Relaxed point defects in Mg2HgZn2Se5 (I-4m2)

Each is one defect in a periodic cell, named by the atoms that it adds and removes. Nearby atoms may have rearranged, and its site needn't be the most stable one. Unless it was free, the lattice is the bulk crystal's, which may come from another functional.

One Se vacancy (Hg9Mg18Se44Zn18, charge +2), relaxed in r2SCAN+rVV10:
89
Lattice="12.3724 0 0 0 12.3724 0 6.1862 6.1862 14.7495" pbc="T T T"
Hg 4.186 4.226 0.007
Hg 8.191 4.224 0.009
Hg 12.374 8.246 0.04
Hg 4.187 12.278 0.009
Hg 8.192 12.274 0.009
Se 4.175 2.064 1.586
Se 8.198 2.062 1.586
Se 12.377 6.138 1.706
Se 4.14 6.222 1.676
Se 8.225 6.223 1.678
Se 4.142 10.274 1.673
Se 8.225 10.273 1.678
Se 12.377 10.353 1.706
Zn 6.187 2.064 2.995
Zn 2.111 6.195 3.004
Zn 6.181 6.199 3.044
Zn 10.264 6.195 2.992
Zn 2.115 10.299 3
Zn 6.18 10.31 3.044
Zn 10.264 10.299 2.992
Zn 2.582 2.063 3.325
Zn 9.791 2.064 3.326
Se 10.32 8.247 4.349
Se 2.058 4.131 4.378
Se 6.186 4.12 4.362
Se 10.313 4.136 4.377
Se 2.056 8.249 4.354
Se 6.188 8.254 4.386
Se 2.059 12.365 4.375
Se 6.186 12.384 4.367
Se 10.313 12.363 4.373
Mg 12.371 4.102 5.912
Mg 4.146 4.151 5.908
Mg 8.226 4.15 5.91
Mg 4.12 8.248 5.877
Mg 8.257 8.248 5.876
Mg 12.372 8.249 5.873
Mg 4.144 12.344 5.911
Mg 8.227 12.344 5.911
Mg 12.371 12.394 5.91
Se 4.117 6.201 7.389
Se 8.25 6.201 7.389
Se 12.371 6.186 7.361
Se 4.117 10.293 7.39
Se 8.25 10.293 7.391
Se 12.37 10.312 7.362
Se 4.123 14.435 7.364
Se 8.244 14.434 7.366
Se 12.372 14.434 7.394
Mg 6.183 6.177 8.879
Mg 10.316 6.185 8.877
Mg 14.423 6.184 8.879
Mg 6.183 10.314 8.879
Mg 10.316 10.304 8.878
Mg 14.423 10.307 8.879
Mg 6.183 14.431 8.879
Mg 10.297 14.431 8.876
Mg 14.445 14.433 8.879
Se 6.185 8.246 10.379
Se 10.31 8.245 10.387
Se 14.424 8.246 10.387
Se 6.183 12.37 10.394
Se 10.313 12.372 10.37
Se 14.422 12.374 10.375
Se 6.182 16.493 10.393
Se 10.313 16.49 10.372
Se 14.423 16.491 10.378
Zn 8.233 8.249 11.7
Zn 12.366 8.25 11.735
Zn 16.505 8.251 11.693
Zn 8.265 12.386 11.711
Zn 12.364 12.385 11.724
Zn 16.473 12.386 11.712
Zn 8.265 16.474 11.711
Zn 12.364 16.486 11.729
Zn 16.474 16.479 11.716
Se 8.326 6.19 13.057
Se 12.375 6.183 13.06
Se 16.423 6.196 13.059
Se 8.324 10.304 13.063
Se 12.374 10.317 13.059
Se 16.423 10.303 13.061
Se 8.227 14.43 13.091
Se 12.373 14.434 13.07
Se 16.519 14.432 13.092
Hg 6.187 10.778 14.409
Hg 6.189 18.085 14.407
Hg 10.312 14.434 14.7
Hg 14.434 14.435 14.701

One Se vacancy (Hg9Mg18Se44Zn18, charge -2), relaxed in r2SCAN+rVV10:
89
Lattice="12.3724 0 0 0 12.3724 0 6.1862 6.1862 14.7495" pbc="T T T"
Hg 12.375 8.242 0.08
Hg 0.836 0.84 1.016
Hg 11.539 3.269 1.033
Se 12.361 6.044 1.534
Se 12.382 10.438 1.54
Se 4.247 2.069 1.562
Se 8.118 2.059 1.571
Se 4.114 6.144 1.62
Se 8.267 6.16 1.634
Se 4.105 10.341 1.627
Se 8.259 10.351 1.624
Zn 2.236 1.89 2.903
Zn 10.128 2.235 2.917
Zn 1.993 6.132 2.894
Zn 6.187 6.168 2.934
Zn 10.383 6.247 2.937
Zn 1.992 10.237 2.935
Zn 6.182 10.325 2.933
Zn 10.377 10.353 2.903
Zn 6.18 2.06 2.992
Se 1.986 3.99 4.231
Se 10.384 12.502 4.234
Se 2.051 8.175 4.32
Se 6.184 8.247 4.309
Se 10.316 8.308 4.323
Se 6.154 4.127 4.359
Se 10.249 4.212 4.41
Se 2.119 12.283 4.395
Se 6.213 12.366 4.359
Mg 4.038 4.076 5.785
Mg 12.354 4.095 5.835
Mg 4.117 8.211 5.814
Mg 12.371 8.245 5.832
Mg 8.247 8.284 5.816
Mg 8.328 12.419 5.786
Mg 12.392 12.403 5.835
Mg 8.191 4.172 5.893
Mg 4.171 12.324 5.888
Se 4.091 6.137 7.317
Se 12.366 6.175 7.348
Se 12.378 10.32 7.344
Se 8.276 10.359 7.317
Se 8.227 6.245 7.369
Se 4.138 10.251 7.366
Se 4.112 14.419 7.352
Se 8.247 14.448 7.354
Se 12.37 14.435 7.397
Mg 6.15 6.19 8.868
Mg 10.299 6.198 8.879
Mg 14.427 6.187 8.877
Mg 6.215 10.306 8.865
Mg 10.316 10.311 8.873
Mg 14.442 10.295 8.883
Mg 6.179 14.434 8.875
Mg 10.288 14.428 8.904
Mg 14.448 14.439 8.91
Se 6.188 8.249 10.343
Se 14.454 8.239 10.391
Se 10.304 8.258 10.382
Se 6.181 12.371 10.358
Se 10.274 12.356 10.4
Se 14.431 12.36 10.384
Se 6.184 16.496 10.36
Se 10.313 16.506 10.379
Se 14.468 16.513 10.402
Zn 12.376 8.247 11.743
Zn 12.385 16.505 11.748
Zn 16.519 8.234 11.816
Zn 8.241 8.274 11.801
Zn 8.211 12.245 11.827
Zn 16.502 12.343 11.779
Zn 12.356 12.355 11.75
Zn 8.243 16.534 11.773
Zn 16.528 16.627 11.832
Se 8.093 6.195 13.101
Se 12.427 6.184 13.083
Se 12.325 10.307 13.086
Se 16.655 10.313 13.115
Se 8.222 14.412 13.053
Se 12.371 14.432 13.082
Se 16.523 14.463 13.058
Se 16.807 6.241 13.205
Se 7.936 10.259 13.197
Hg 10.232 6.189 14.585
Hg 14.655 6.192 14.599
Hg 10.091 10.314 14.587
Hg 14.516 10.317 14.598
Hg 10.262 14.437 14.736
Hg 14.481 14.438 14.736

One Mg vacancy (Hg9Mg17Se45Zn18, charge -2), relaxed in r2SCAN+rVV10:
89
Lattice="12.3724 0 0 0 12.3724 0 6.1862 6.1862 14.7495" pbc="T T T"
Hg 4.129 4.11 0.011
Hg 8.245 4.108 0.007
Hg 12.374 4.095 0.026
Hg 4.13 8.265 0.009
Hg 8.243 8.268 0.007
Hg 12.373 8.281 0.027
Hg 4.132 12.375 0.014
Hg 8.244 12.373 0.014
Hg 12.373 12.375 0.053
Se 4.116 2.059 1.681
Se 8.259 2.059 1.682
Se 12.378 2.067 1.69
Se 4.117 6.187 1.669
Se 8.251 6.186 1.664
Se 12.367 6.186 1.659
Se 4.118 10.314 1.681
Se 8.261 10.313 1.683
Se 12.376 10.307 1.689
Zn 6.187 2.033 3.01
Zn 2.045 6.195 3.033
Zn 6.187 6.186 3.003
Zn 10.315 6.192 3.034
Zn 6.19 10.333 3.011
Zn 2.067 1.957 3.096
Zn 10.315 1.952 3.089
Zn 2.066 10.421 3.089
Zn 10.316 10.423 3.092
Se 2.053 4.122 4.357
Se 6.186 4.12 4.364
Se 10.317 4.117 4.355
Se 2.055 8.262 4.361
Se 6.188 8.25 4.367
Se 10.318 8.262 4.36
Se 6.186 12.37 4.399
Se 1.924 12.374 4.466
Se 10.452 12.375 4.469
Mg 4.031 12.372 5.82
Mg 8.342 12.37 5.819
Mg 12.37 4.029 5.919
Mg 4.105 4.107 5.862
Mg 8.267 4.106 5.863
Mg 4.107 8.265 5.864
Mg 8.267 8.264 5.866
Mg 12.372 8.345 5.921
Se 12.371 6.186 7.335
Se 12.37 10.413 7.298
Se 12.371 14.332 7.296
Se 4.12 6.185 7.365
Se 8.248 6.184 7.366
Se 4.121 10.315 7.375
Se 8.248 10.315 7.375
Se 4.121 14.429 7.374
Se 8.249 14.428 7.374
Mg 10.398 10.313 8.798
Mg 14.342 10.316 8.798
Mg 10.399 14.424 8.796
Mg 14.343 14.428 8.797
Mg 6.183 6.185 8.868
Mg 10.332 6.184 8.858
Mg 14.409 6.185 8.86
Mg 6.184 10.316 8.856
Mg 6.185 14.425 8.855
Se 6.184 8.249 10.379
Se 10.3 8.255 10.364
Se 14.432 8.257 10.366
Se 6.186 12.371 10.385
Se 10.302 12.37 10.361
Se 14.434 12.372 10.363
Se 6.184 16.492 10.378
Se 10.3 16.484 10.361
Se 14.43 16.486 10.366
Zn 8.255 8.242 11.745
Zn 16.482 8.245 11.738
Zn 12.364 8.256 11.72
Zn 8.266 12.374 11.73
Zn 12.366 12.378 11.7
Zn 16.476 12.375 11.725
Zn 8.255 16.494 11.74
Zn 12.362 16.503 11.72
Zn 16.482 16.496 11.735
Se 8.243 6.181 13.09
Se 12.373 6.193 13.072
Se 16.503 6.184 13.086
Se 8.247 10.312 13.083
Se 12.371 10.319 13.074
Se 16.5 10.313 13.08
Se 8.248 14.433 13.086
Se 12.372 14.437 13.071
Se 16.499 14.434 13.083

One Mg vacancy (Hg9Mg17Se45Zn18, charge -1, atomic moments summing to 0.7 μB), relaxed in r2SCAN+rVV10:
89
Lattice="12.3724 0 0 0 12.3724 0 6.1862 6.1862 14.7495" pbc="T T T"
Hg 4.128 0.002 0.006
Hg 8.246 0.005 0.001
Hg 0.006 4.115 0.01
Hg 4.124 4.114 0.016
Hg 8.253 4.112 0.013
Hg 4.124 8.266 0.015
Hg 8.254 8.269 0.019
Hg 12.375 8.266 0.013
Hg 12.373 12.377 0.025
Se 8.267 2.046 1.694
Se 4.122 2.051 1.683
Se 12.385 2.067 1.673
Se 4.116 6.188 1.671
Se 8.249 6.186 1.669
Se 12.37 6.186 1.661
Se 4.124 10.322 1.684
Se 8.266 10.332 1.694
Se 12.384 10.309 1.671
Zn 6.189 2.038 3.02
Zn 2.049 6.197 3.032
Zn 6.183 6.188 3.008
Zn 10.318 6.191 3.024
Zn 6.19 10.332 3.024
Zn 2.067 1.981 3.084
Zn 10.344 2.005 3.069
Zn 2.064 10.401 3.079
Zn 10.342 10.364 3.074
Se 2.053 4.124 4.357
Se 6.187 4.121 4.364
Se 10.316 4.126 4.361
Se 2.054 8.264 4.361
Se 6.189 8.252 4.368
Se 10.319 8.251 4.37
Se 1.922 12.375 4.443
Se 6.185 12.372 4.404
Se 10.397 12.375 4.423
Mg 4.031 12.372 5.843
Mg 12.373 4.045 5.914
Mg 4.108 4.114 5.863
Mg 8.26 4.113 5.869
Mg 4.109 8.262 5.866
Mg 8.261 8.259 5.873
Mg 12.377 8.332 5.924
Mg 8.313 12.37 5.874
Se 12.372 6.184 7.343
Se 12.359 10.426 7.274
Se 12.354 14.326 7.274
Se 4.12 6.186 7.366
Se 8.251 6.184 7.372
Se 4.115 10.314 7.374
Se 8.25 10.306 7.388
Se 4.116 14.432 7.372
Se 8.246 14.437 7.385
Mg 10.399 10.317 8.806
Mg 14.338 10.321 8.791
Mg 10.39 14.418 8.808
Mg 14.342 14.408 8.79
Mg 6.183 6.182 8.868
Mg 10.332 6.183 8.864
Mg 14.414 6.182 8.862
Mg 6.178 10.312 8.862
Mg 6.177 14.424 8.864
Se 6.183 8.245 10.38
Se 10.309 8.256 10.366
Se 14.427 8.261 10.357
Se 6.185 12.368 10.389
Se 10.311 12.369 10.373
Se 14.426 12.367 10.368
Se 6.183 16.491 10.382
Se 10.311 16.481 10.366
Se 14.425 16.472 10.355
Zn 8.257 8.253 11.734
Zn 12.37 8.262 11.721
Zn 16.477 8.252 11.727
Zn 8.266 12.374 11.729
Zn 12.37 12.38 11.723
Zn 16.475 12.37 11.724
Zn 8.258 16.491 11.736
Zn 12.371 16.497 11.723
Zn 16.476 16.486 11.728
Se 8.25 6.185 13.08
Se 12.374 6.192 13.073
Se 16.497 6.182 13.073
Se 8.253 10.312 13.084
Se 12.374 10.314 13.09
Se 16.496 10.309 13.083
Se 8.253 14.432 13.086
Se 12.376 14.444 13.092
Se 16.494 14.428 13.084

One Zn vacancy (Hg9Mg18Se45Zn17, charge -2), relaxed in r2SCAN+rVV10:
89
Lattice="12.3724 0 0 0 12.3724 0 6.1862 6.1862 14.7495" pbc="T T T"
Hg 4.136 12.376 0.018
Hg 8.238 12.377 0.014
Se 4.123 6.187 1.619
Se 8.252 6.186 1.618
Se 4.124 2.085 1.666
Se 8.26 2.084 1.664
Se 12.377 2.069 1.664
Se 12.374 6.187 1.661
Se 4.126 10.29 1.666
Se 8.262 10.291 1.663
Se 12.379 10.303 1.663
Zn 6.188 6.181 2.943
Zn 2.067 2.062 3.001
Zn 6.194 2.058 2.993
Zn 10.317 2.062 3.003
Zn 2.083 6.186 2.97
Zn 10.292 6.185 2.967
Zn 2.068 10.309 3.001
Zn 6.197 10.311 2.993
Zn 10.319 10.309 3.001
Se 2.059 4.13 4.368
Se 6.189 4.13 4.359
Se 10.317 4.131 4.368
Se 2.059 8.242 4.369
Se 6.189 8.237 4.356
Se 10.317 8.241 4.367
Se 2.061 12.372 4.377
Se 6.187 12.372 4.375
Se 10.316 12.372 4.379
Mg 4.127 4.124 5.867
Mg 8.249 4.124 5.868
Mg 12.374 4.112 5.892
Mg 4.128 8.25 5.867
Mg 8.249 8.249 5.867
Mg 12.373 8.26 5.891
Mg 4.124 12.373 5.891
Mg 8.249 12.373 5.891
Mg 12.374 12.371 5.911
Se 4.121 6.186 7.376
Se 8.249 6.187 7.378
Se 12.372 6.186 7.383
Se 4.114 10.299 7.378
Se 8.253 10.299 7.378
Se 12.37 10.304 7.402
Se 4.115 14.446 7.378
Se 8.254 14.447 7.379
Se 12.371 14.438 7.402
Mg 6.184 6.184 8.89
Mg 10.31 6.184 8.908
Mg 14.433 6.185 8.906
Mg 6.183 10.319 8.884
Mg 6.183 14.423 8.885
Mg 10.301 10.379 8.954
Mg 14.438 10.381 8.954
Mg 10.302 14.365 8.955
Mg 14.44 14.361 8.953
Se 6.186 8.247 10.385
Se 10.313 8.245 10.396
Se 14.43 8.245 10.392
Se 6.188 12.371 10.384
Se 10.355 12.371 10.445
Se 14.394 12.371 10.448
Se 6.187 16.494 10.387
Se 10.315 16.498 10.399
Se 14.436 16.497 10.392
Zn 8.306 12.368 11.664
Zn 16.446 12.37 11.665
Zn 8.254 8.279 11.761
Zn 12.375 8.308 11.83
Zn 16.488 8.278 11.756
Zn 12.382 16.43 11.83
Zn 8.257 16.469 11.764
Zn 16.49 16.469 11.761
Se 12.372 10.446 12.929
Se 12.377 14.293 12.931
Se 8.254 6.19 13.087
Se 12.373 6.183 13.089
Se 16.493 6.189 13.084
Se 8.259 10.323 13.1
Se 16.482 10.322 13.097
Se 8.263 14.418 13.095
Se 16.484 14.421 13.096
Hg 10.473 10.292 14.646
Hg 14.266 10.292 14.648
Hg 10.477 14.461 14.646
Hg 14.272 14.463 14.648
Hg 6.186 6.188 14.743
Hg 6.183 10.32 14.706
Hg 6.186 14.429 14.703

One Zn vacancy (Hg9Mg18Se45Zn17, charge -1, atomic moments summing to 0.7 μB), relaxed in r2SCAN+rVV10:
89
Lattice="12.3724 0 0 0 12.3724 0 6.1862 6.1862 14.7495" pbc="T T T"
Hg 8.241 0.004 0.01
Hg 4.133 12.377 0.014
Se 4.124 6.189 1.615
Se 8.246 6.194 1.609
Se 4.126 2.085 1.659
Se 8.256 2.085 1.657
Se 12.377 2.066 1.663
Se 12.372 6.189 1.658
Se 4.131 10.293 1.657
Se 8.263 10.293 1.658
Se 12.382 10.309 1.66
Zn 2.069 2.068 3.004
Zn 6.193 2.061 2.996
Zn 10.317 2.069 3.003
Zn 2.083 6.186 2.981
Zn 6.191 6.182 2.956
Zn 10.291 6.186 2.976
Zn 2.072 10.307 3
Zn 6.199 10.312 2.994
Zn 10.324 10.308 3.001
Se 2.058 4.131 4.368
Se 6.186 4.13 4.36
Se 10.312 4.132 4.366
Se 2.059 8.245 4.366
Se 6.187 8.241 4.355
Se 10.312 8.243 4.363
Se 2.064 12.373 4.368
Se 6.188 12.373 4.369
Se 10.313 12.374 4.368
Mg 4.124 4.122 5.874
Mg 8.248 4.123 5.875
Mg 12.372 4.114 5.892
Mg 4.126 8.249 5.872
Mg 8.248 8.25 5.872
Mg 12.371 8.257 5.889
Mg 4.124 12.373 5.887
Mg 8.252 12.374 5.886
Mg 12.374 12.372 5.897
Se 4.122 6.186 7.38
Se 8.247 6.187 7.381
Se 12.371 6.186 7.383
Se 4.111 10.304 7.383
Se 8.257 10.305 7.384
Se 12.372 10.309 7.396
Se 4.112 14.44 7.385
Se 8.26 14.439 7.387
Se 12.373 14.433 7.399
Mg 6.184 6.183 8.892
Mg 10.31 6.18 8.901
Mg 14.432 6.181 8.9
Mg 6.184 10.313 8.879
Mg 10.31 10.364 8.945
Mg 14.431 10.369 8.947
Mg 6.185 14.43 8.881
Mg 14.433 14.372 8.95
Mg 10.314 14.373 8.95
Se 10.311 8.241 10.392
Se 14.432 8.243 10.39
Se 6.186 8.25 10.388
Se 6.187 12.37 10.39
Se 6.186 16.492 10.393
Se 10.316 16.495 10.401
Se 14.436 16.496 10.395
Se 10.347 12.364 10.456
Se 14.394 12.369 10.458
Zn 16.488 8.267 11.747
Zn 8.291 12.369 11.691
Zn 16.452 12.372 11.684
Zn 8.255 8.263 11.752
Zn 12.372 8.291 11.801
Zn 12.381 16.442 11.815
Zn 8.257 16.479 11.758
Zn 16.489 16.477 11.759
Se 12.376 10.44 12.915
Se 12.372 14.288 12.911
Se 8.253 6.187 13.09
Se 12.374 6.185 13.09
Se 16.493 6.19 13.086
Se 8.261 10.315 13.101
Se 16.484 10.318 13.097
Se 8.264 14.424 13.1
Se 16.483 14.423 13.1
Hg 6.186 6.189 14.741
Hg 6.187 10.314 14.728
Hg 10.474 10.292 14.657
Hg 14.279 10.296 14.662
Hg 6.188 14.436 14.723
Hg 10.477 14.46 14.656
Hg 14.267 14.473 14.652

One interstitial Se atom (Hg9Mg18Se46Zn18, charge -2), loosely relaxed in r2SCAN+rVV10:
91
Lattice="12.3724 0 0 0 12.3724 0 6.1862 6.1862 14.7495" pbc="T T T"
Hg 4.108 4.125 0.092
Hg 0.038 8.313 0.071
Hg 8.192 8.309 0.064
Hg 8.194 12.319 0.075
Hg 12.404 12.325 0.079
Se 8.167 2.149 1.521
Se 12.462 2.158 1.519
Se 8.161 6.104 1.517
Se 12.456 6.104 1.522
Se 4.127 2.023 1.692
Se 4.124 6.225 1.689
Se 4.11 10.313 1.699
Se 8.245 10.308 1.758
Se 12.355 10.313 1.76
Zn 10.319 2.262 2.712
Zn 10.309 5.979 2.709
Zn 2.036 2.017 3.023
Zn 6.224 2.017 3.021
Zn 2.035 6.214 3.023
Zn 6.219 6.217 3.02
Zn 2.057 10.312 3.062
Zn 6.168 10.31 3.055
Zn 10.3 10.3 3.256
Se 10.296 7.876 4.045
Se 10.299 12.732 4.041
Se 2.067 4.117 4.346
Se 6.179 4.119 4.342
Se 10.31 4.121 4.273
Se 2.001 8.253 4.42
Se 6.223 8.255 4.42
Se 2.003 12.363 4.429
Se 6.226 12.36 4.425
Mg 8.271 4.122 5.811
Mg 12.345 4.12 5.814
Mg 4.124 4.127 5.858
Mg 4.111 8.274 5.893
Mg 12.178 8.448 5.878
Mg 8.412 8.451 5.882
Se 10.292 10.307 5.906
Mg 8.416 12.165 5.885
Mg 12.178 12.161 5.881
Mg 4.115 12.35 5.896
Se 8.245 6.222 7.287
Se 12.351 6.223 7.288
Se 8.246 14.394 7.287
Se 12.353 14.389 7.287
Se 4.113 6.185 7.371
Se 4.108 10.311 7.43
Se 4.115 14.441 7.371
Se 7.825 10.306 7.721
Se 12.765 10.301 7.719
Mg 10.295 10.303 8.59
Mg 6.213 6.212 8.831
Mg 10.297 6.168 8.791
Mg 14.384 6.209 8.83
Mg 6.214 14.407 8.832
Mg 10.299 14.448 8.79
Mg 14.385 14.412 8.829
Mg 5.924 10.308 9.19
Mg 14.665 10.31 9.191
Se 10.297 8.246 10.257
Se 10.298 12.365 10.251
Se 6.172 16.496 10.337
Se 10.293 16.495 10.333
Se 14.411 16.496 10.338
Se 6.124 8.148 10.504
Se 14.471 8.146 10.5
Se 6.124 12.469 10.504
Se 14.47 12.475 10.498
Zn 8.299 8.207 11.678
Zn 12.3 8.202 11.672
Zn 8.3 12.405 11.672
Zn 12.299 12.406 11.671
Zn 8.233 16.501 11.71
Zn 12.349 16.501 11.712
Zn 16.477 16.498 11.715
Zn 16.482 8.13 11.893
Zn 16.48 12.476 11.893
Se 8.377 10.309 12.961
Se 12.211 10.307 12.952
Se 8.243 6.173 13.074
Se 12.355 6.172 13.074
Se 16.468 10.304 13.072
Se 8.247 14.449 13.064
Se 12.352 14.447 13.065
Se 16.487 6.09 13.195
Se 16.489 14.526 13.187
Hg 6.301 10.324 14.517
Hg 14.252 10.311 14.537
Hg 10.299 14.469 14.742
Hg 10.297 18.533 14.741

One interstitial Se atom (Hg9Mg18Se46Zn18, charge -1, atomic moments summing to 0.7 μB), loosely relaxed in r2SCAN+rVV10:
91
Lattice="12.3724 0 0 0 12.3724 0 6.1862 6.1862 14.7495" pbc="T T T"
Hg 0.029 8.306 0.042
Hg 4.115 8.279 -0.001
Hg 8.203 8.295 0.035
Hg 0.026 12.331 0.047
Hg 8.201 12.333 0.046
Hg 4.114 12.351 0.004
Hg 4.11 4.124 0.091
Se 8.178 2.138 1.535
Se 12.466 2.145 1.522
Se 8.159 6.118 1.533
Se 12.456 6.121 1.53
Se 4.124 2.026 1.694
Se 4.116 6.225 1.689
Se 4.11 10.312 1.701
Se 8.241 10.309 1.736
Se 12.367 10.315 1.742
Zn 10.333 2.275 2.695
Zn 10.311 5.976 2.68
Zn 2.041 2.021 3.028
Zn 6.215 2.024 3.016
Zn 2.04 6.212 3.031
Zn 6.198 6.211 3.023
Zn 2.066 10.313 3.069
Zn 6.167 10.311 3.052
Zn 10.301 10.32 3.128
Se 10.306 7.894 4.066
Se 10.311 12.734 4.063
Se 2.06 4.118 4.348
Se 6.174 4.117 4.343
Se 10.306 4.136 4.276
Se 2 8.257 4.424
Se 6.208 8.257 4.412
Se 2.003 12.361 4.431
Se 6.215 12.36 4.416
Mg 8.257 4.115 5.815
Mg 12.349 4.126 5.821
Se 10.22 10.26 5.811
Mg 4.117 4.125 5.859
Mg 4.107 8.267 5.897
Mg 8.362 8.38 5.872
Mg 12.203 8.409 5.888
Mg 8.383 12.21 5.855
Mg 12.189 12.202 5.871
Mg 4.113 12.356 5.899
Se 8.246 6.205 7.301
Se 12.347 6.22 7.303
Se 8.249 14.391 7.293
Se 12.347 14.397 7.293
Se 4.111 6.183 7.372
Se 4.128 10.31 7.437
Se 4.112 14.441 7.372
Se 7.928 10.308 7.703
Se 12.684 10.323 7.678
Mg 6.203 6.199 8.837
Mg 10.297 6.159 8.807
Mg 14.389 6.204 8.837
Mg 10.316 10.302 8.764
Mg 6.208 14.415 8.834
Mg 14.387 14.42 8.833
Mg 10.299 14.458 8.802
Mg 5.973 10.309 9.182
Mg 14.628 10.317 9.157
Se 10.302 8.217 10.301
Se 10.299 12.396 10.295
Se 6.176 16.493 10.341
Se 10.292 16.495 10.346
Se 14.407 16.498 10.342
Se 6.136 8.152 10.49
Se 14.464 8.163 10.48
Se 6.135 12.464 10.492
Se 14.464 12.466 10.484
Zn 8.287 8.202 11.702
Zn 12.319 8.204 11.697
Zn 8.286 12.399 11.701
Zn 12.315 12.403 11.694
Zn 8.232 16.498 11.713
Zn 12.35 16.501 11.715
Zn 16.476 16.5 11.704
Zn 16.481 8.14 11.872
Zn 16.481 12.465 11.875
Se 8.371 10.303 12.977
Se 12.228 10.306 12.975
Se 8.252 6.165 13.081
Se 12.35 6.17 13.08
Se 16.479 10.304 13.067
Se 8.252 14.45 13.072
Se 12.349 14.45 13.07
Se 16.487 6.097 13.174
Se 16.489 14.522 13.166
Hg 6.296 10.323 14.537
Hg 14.285 10.31 14.55

One interstitial Mg atom (Hg9Mg19Se45Zn18, charge +2), relaxed in r2SCAN+rVV10:
91
Lattice="12.3724 0 0 0 12.3724 0 6.1862 6.1862 14.7495" pbc="T T T"
Hg 4.125 0.044 0.018
Hg 0.197 0.198 0
Hg 4.126 4.128 0
Hg 8.053 8.056 0.005
Hg 4.127 8.208 0.014
Se 4.121 10.309 1.623
Se 8.297 10.31 1.613
Se 12.327 10.307 1.606
Se 4.13 2.077 1.668
Se 8.249 2.109 1.708
Se 12.372 2.109 1.713
Se 8.247 6.135 1.707
Se 12.369 6.14 1.71
Se 4.129 6.175 1.667
Zn 2.09 2.079 3.022
Zn 6.168 2.077 3.027
Zn 10.308 2.057 3.046
Zn 2.087 6.177 3.018
Zn 6.168 6.177 3.027
Zn 10.305 6.192 3.044
Zn 2.132 10.316 3.038
Zn 6.114 10.317 3.034
Zn 10.32 10.303 3.132
Se 2.055 8.258 4.342
Se 6.198 8.262 4.342
Se 2.054 12.37 4.344
Se 6.199 12.367 4.347
Se 2.067 4.129 4.372
Se 6.187 4.127 4.375
Se 10.312 4.125 4.371
Se 10.312 8.238 4.4
Se 10.314 12.377 4.394
Mg 4.126 4.124 5.878
Mg 8.249 4.123 5.88
Mg 12.378 4.124 5.879
Mg 4.126 8.259 5.858
Mg 8.236 8.254 5.893
Mg 12.389 8.253 5.893
Mg 4.126 12.361 5.859
Mg 8.24 12.366 5.893
Mg 12.387 12.367 5.894
Se 4.124 6.198 7.357
Se 8.248 6.187 7.372
Se 12.372 6.187 7.372
Se 4.123 10.309 7.373
Se 8.237 10.309 7.389
Se 12.384 10.309 7.389
Se 4.124 14.422 7.358
Se 8.248 14.433 7.373
Se 12.373 14.433 7.374
Mg 6.181 6.199 8.85
Mg 10.309 6.186 8.867
Mg 14.438 6.198 8.851
Mg 6.175 10.309 8.886
Mg 10.309 10.308 8.869
Mg 14.444 10.309 8.887
Mg 6.181 14.418 8.853
Mg 10.309 14.428 8.869
Mg 14.439 14.421 8.854
Se 6.19 16.496 10.346
Se 6.171 8.237 10.4
Se 10.304 8.247 10.373
Se 14.439 8.237 10.4
Se 6.173 12.379 10.403
Se 10.305 12.366 10.376
Se 14.435 12.381 10.401
Se 10.303 16.494 10.375
Se 14.422 16.497 10.351
Zn 16.494 16.495 11.612
Zn 8.251 8.267 11.72
Zn 12.355 8.266 11.717
Zn 16.49 8.326 11.709
Zn 8.253 12.343 11.726
Zn 12.355 12.343 11.725
Zn 16.488 12.31 11.71
Zn 8.235 16.498 11.703
Zn 12.369 16.498 11.702
Se 8.296 6.186 13.038
Se 12.325 6.186 13.037
Se 8.297 14.433 13.035
Se 12.329 14.434 13.035
Se 16.499 6.14 13.133
Se 8.261 10.304 13.081
Se 12.359 10.303 13.079
Se 16.499 10.316 13.122
Se 16.496 14.481 13.138
Hg 14.24 6.383 14.745
Hg 6.229 10.312 14.732
Hg 14.394 10.309 14.727
Hg 6.381 14.234 14.743
Mg 16.496 16.499 14.745
